Relaxed crystal structures

La3NbSb5 (P63/mcm), relaxed in r2SCAN:
{"group": "P6_3/mcm", "cell": {"a": 9.631, "c": 6.293}, "sites": [["Sb", "4d", "1/3", "2/3", 0], ["Sb", "6g", 0.2531, 0, 0.25], ["Nb", "2b", 0, 0, 0], ["La", "6g", 0.618, 0, 0.25]]}

La3NbSb5 (P-62m), no spin, relaxed in r2SCAN:
{"group": "P-62m", "cell": {"a": 9.632, "c": 6.301}, "sites": [["Sb", "4h", "1/3", "2/3", 0.2498], ["Sb", "3f", 0.2553, 0, 0], ["Sb", "3g", 0.7486, 0, 0.5], ["Nb", "2e", 0, 0, 0.2328], ["La", "3f", 0.6159, 0, 0], ["La", "3g", 0.3803, 0, 0.5]]}

Sc2Zr3Sb4 (P63/mcm), relaxed in r2SCAN:
{"group": "P6_3/mcm", "cell": {"a": 8.817, "c": 5.982}, "sites": [["Sc", "4d", "1/3", "2/3", 0], ["Zr", "6g", 0.2791, 0, 0.25], ["Sb", "2b", 0, 0, 0], ["Sb", "6g", 0.6093, 0, 0.25]]}

Zr5Sn2Sb2 (Cmcm), relaxed in r2SCAN:
{"group": "Cmcm", "cell": {"a": 15.218, "b": 8.811, "c": 5.992}, "sites": [["Zr", "8e", 0.3336, 0, 0], ["Zr", "4c", 0, 0.2805, 0.25], ["Zr", "8g", 0.1393, 0.8606, 0.25], ["Sb", "4a", 0, 0, 0], ["Sb", "4c", 0, 0.6107, 0.25], ["Sn", "8g", 0.3051, 0.6945, 0.25]]}

Hf5Sn2Sb2 (Cmcm), relaxed in r2SCAN:
{"group": "Cmcm", "cell": {"a": 15.064, "b": 8.721, "c": 5.917}, "sites": [["Hf", "8e", 0.3329, 0, 0], ["Hf", "4c", 0, 0.2837, 0.25], ["Hf", "8g", 0.141, 0.8591, 0.25], ["Sb", "4a", 0, 0, 0], ["Sb", "4c", 0, 0.6122, 0.25], ["Sn", "8g", 0.3059, 0.6939, 0.25]]}

Zr4TiSn2Sb2 (C2221), relaxed in r2SCAN:
{"group": "C222_1", "cell": {"a": 15.132, "b": 8.763, "c": 5.906}, "sites": [["Ti", "4a", 0.3331, 0, 0], ["Zr", "4a", 0.6663, 0, 0], ["Zr", "4b", 0, 0.2812, 0.25], ["Zr", "8c", 0.1396, 0.8602, 0.2506], ["Sb", "4a", 0.0002, 0, 0], ["Sb", "4b", 0, 0.6096, 0.25], ["Sn", "8c", 0.3043, 0.6951, 0.2504]]}

SrZnSb2 (Pnma), relaxed in r2SCAN:
{"group": "Pnma", "cell": {"a": 23.039, "b": 4.398, "c": 4.45}, "sites": [["Sr", "4c", 0.1155, 0.25, 0.7262], ["Zn", "4c", 0.2502, 0.25, 0.2259], ["Sb", "4c", 0.0013, 0.25, 0.2165], ["Sb", "4c", 0.3215, 0.25, 0.7262]]}
